Relaxed surfaces of AgCd2AlO4 (I-42m)

Miller indices refer to the conventional cell with roughly a = 5.2 Å, c = 9.0 Å. A slab's termination, or an adsorbate's site, needn't be the most stable one. Unless it was free, the lattice is the bulk crystal's, which may come from another functional.

A (101) slab with H added as an adsorbate (4 Ag, 4 Al, 8 Cd, 1 H and 16 O atoms), relaxed in RPBE with the first 19 atoms held:
33
Lattice="5.2063 0 0 0 10.5004 0 0 0 23.4426" pbc="T T F"
Ag 5.155 10.147 6.569
O 1.599 8.801 6.665
O 4.218 3.634 6.781
Cd 2.673 2.406 7.331
Cd 0.232 7.206 7.266
O 3.484 0.286 7.803
O 1.044 5.369 7.937
Al 2.562 9.258 8.118
Al 5.172 3.971 8.214
O 3.641 7.841 8.476
O 0.986 2.528 8.666
Cd 2.678 5.93 9.308
Cd 5.152 0.714 9.403
O 1.532 9.606 9.573
O 4.159 4.311 9.694
Ag 5.175 7.813 10.371
Ag 2.572 2.775 10.571
O 1.556 6.277 11.249
O 4.135 0.982 11.369
Cd 2.562 9.887 11.521
Cd 5.199 4.698 11.632
O 3.566 8.058 12.383
O 0.968 2.836 12.47
Al 2.575 6.604 12.688
Al 5.18 1.363 12.811
O 3.592 5.223 13.139
O 1.046 10.441 13.13
Cd 2.82 3.25 13.6
Cd 5.095 8.7 13.839
O 1.423 7.006 14.085
O 4.151 1.709 14.241
H 0.929 6.247 14.436
Ag 2.868 10.432 14.677

A (101) slab with H added as an adsorbate (4 Ag, 4 Al, 8 Cd, 1 H and 16 O atoms), relaxed in RPBE with the first 19 atoms held:
33
Lattice="5.2063 0 0 0 10.5004 0 0 0 23.4426" pbc="T T F"
Ag 5.155 10.147 6.569
O 1.599 8.801 6.665
O 4.218 3.634 6.781
Cd 2.673 2.406 7.331
Cd 0.232 7.206 7.266
O 3.484 0.286 7.803
O 1.044 5.369 7.937
Al 2.562 9.258 8.118
Al 5.172 3.971 8.214
O 3.641 7.841 8.476
O 0.986 2.528 8.666
Cd 2.678 5.93 9.308
Cd 5.152 0.714 9.403
O 1.532 9.606 9.573
O 4.159 4.311 9.694
Ag 5.175 7.813 10.371
Ag 2.572 2.775 10.571
O 1.556 6.277 11.249
O 4.135 0.982 11.369
Cd 2.567 9.875 11.527
Cd 0.004 4.693 11.656
O 3.631 8.031 12.319
O 0.972 2.816 12.47
Al 2.605 6.6 12.655
Al 5.177 1.35 12.813
O 3.583 5.204 13.122
O 1.038 10.421 13.126
Cd 2.812 3.247 13.612
Cd 5.086 8.673 13.862
O 1.445 7.001 14.036
O 4.137 1.69 14.239
Ag 2.867 10.392 14.673
H 1.813 6.914 14.927

A (101) slab (4 Ag, 4 Al, 8 Cd and 16 O atoms), relaxed in RPBE with the first 19 atoms held:
32
Lattice="5.2063 0 0 0 10.5004 0 0 0 23.4426" pbc="T T F"
Ag 5.155 10.147 6.569
O 1.599 8.801 6.665
O 4.218 3.634 6.781
Cd 2.673 2.406 7.331
Cd 0.232 7.206 7.266
O 3.484 0.286 7.803
O 1.044 5.369 7.937
Al 2.562 9.258 8.118
Al 5.172 3.971 8.214
O 3.641 7.841 8.476
O 0.986 2.528 8.666
Cd 2.678 5.93 9.308
Cd 5.152 0.714 9.403
O 1.532 9.606 9.573
O 4.159 4.311 9.694
Ag 5.175 7.813 10.371
Ag 2.572 2.775 10.571
O 1.556 6.277 11.249
O 4.135 0.982 11.369
Cd 2.55 9.873 11.538
Cd 0.075 4.654 11.632
O 3.594 8.056 12.272
O 1.036 2.746 12.468
Al 2.572 6.616 12.726
Al 5.164 1.328 12.825
O 3.648 5.216 13.004
O 0.88 10.298 13.139
Cd 0.072 8.173 13.609
Cd 2.833 3.379 13.677
O 1.627 6.962 14.163
O 4.198 1.781 14.277
Ag 2.555 0.427 14.372

A (101) slab with H added as an adsorbate (4 Ag, 4 Al, 8 Cd, 1 H and 16 O atoms), relaxed in r2SCAN with the first 19 atoms held:
33
Lattice="5.1136 0 0 0 10.1461 0 0 0 23.2333" pbc="T T F"
O 1.564 8.54 6.603
Ag 5.077 9.895 6.608
O 4.213 3.432 6.721
Cd 0.239 6.972 7.216
Cd 2.609 2.362 7.313
O 3.404 0.306 7.812
O 1.04 5.18 7.926
Al 2.51 8.936 8.04
Al 5.094 3.801 8.158
O 3.58 7.554 8.384
O 0.987 2.407 8.656
Cd 2.645 5.729 9.274
Cd 5.042 0.646 9.362
O 1.462 9.191 9.464
O 4.048 4.086 9.583
Ag 5.068 7.482 10.25
Ag 2.511 2.583 10.484
O 1.491 5.978 11.151
O 4.019 0.874 11.269
Cd 2.553 9.37 11.32
Cd 5.089 4.376 11.451
O 0.944 2.621 12.368
Al 5.075 1.176 12.686
Al 2.37 6.148 12.693
O 3.041 7.774 12.835
O 0.992 9.903 12.883
O 3.563 4.914 12.996
Cd 0.044 8.02 13.155
Cd 2.765 2.971 13.472
H 0.274 5.557 13.888
O 1.021 6.179 13.908
O 4.067 1.453 14.107
Ag 2.915 9.767 14.221

A (101) slab with H added as an adsorbate (4 Ag, 4 Al, 8 Cd, 1 H and 16 O atoms, net moment 0.5 μB), relaxed in r2SCAN with the first 19 atoms held:
33
Lattice="5.1136 0 0 0 10.1461 0 0 0 23.2333" pbc="T T F"
O 1.564 8.54 6.603
Ag 5.077 9.895 6.608
O 4.213 3.432 6.721
Cd 0.239 6.972 7.216
Cd 2.609 2.362 7.313
O 3.404 0.306 7.812
O 1.04 5.18 7.926
Al 2.51 8.936 8.04
Al 5.094 3.801 8.158
O 3.58 7.554 8.384
O 0.987 2.407 8.656
Cd 2.645 5.729 9.274
Cd 5.042 0.646 9.362
O 1.462 9.191 9.464
O 4.048 4.086 9.583
Ag 5.068 7.482 10.25
Ag 2.511 2.583 10.484
O 1.491 5.978 11.151
O 4.019 0.874 11.269
Cd 2.529 9.393 11.358
Cd 0.004 4.402 11.497
O 3.603 7.618 12.139
O 0.944 2.591 12.338
Al 2.564 6.243 12.513
Al 5.086 1.147 12.676
O 3.512 4.852 12.927
O 1.017 9.882 12.903
Cd 2.77 2.933 13.434
Cd 4.991 8.203 13.733
O 1.464 6.639 13.893
O 4.057 1.411 14.083
Ag 2.792 9.773 14.399
H 1.853 6.59 14.77

A (101) slab (4 Ag, 4 Al, 8 Cd and 16 O atoms), relaxed in r2SCAN with the first 19 atoms held:
32
Lattice="5.1136 0 0 0 10.1461 0 0 0 23.2333" pbc="T T F"
O 1.564 8.54 6.603
Ag 5.077 9.895 6.608
O 4.213 3.432 6.721
Cd 0.239 6.972 7.216
Cd 2.609 2.362 7.313
O 3.404 0.306 7.812
O 1.04 5.18 7.926
Al 2.51 8.936 8.04
Al 5.094 3.801 8.158
O 3.58 7.554 8.384
O 0.987 2.407 8.656
Cd 2.645 5.729 9.274
Cd 5.042 0.646 9.362
O 1.462 9.191 9.464
O 4.048 4.086 9.583
Ag 5.068 7.482 10.25
Ag 2.511 2.583 10.484
O 1.491 5.978 11.151
O 4.019 0.874 11.269
Cd 2.534 9.403 11.348
Cd 0.006 4.372 11.519
O 3.658 7.555 11.965
O 0.832 2.572 12.498
Al 2.569 6.28 12.567
Al 5.028 1.062 12.722
O 0.979 9.834 12.827
O 3.423 4.777 12.897
Cd 0.071 7.919 13.407
Cd 2.764 2.823 13.467
O 3.844 1.083 14.045
O 1.929 7.165 13.976
Ag 2.86 9.26 14.24
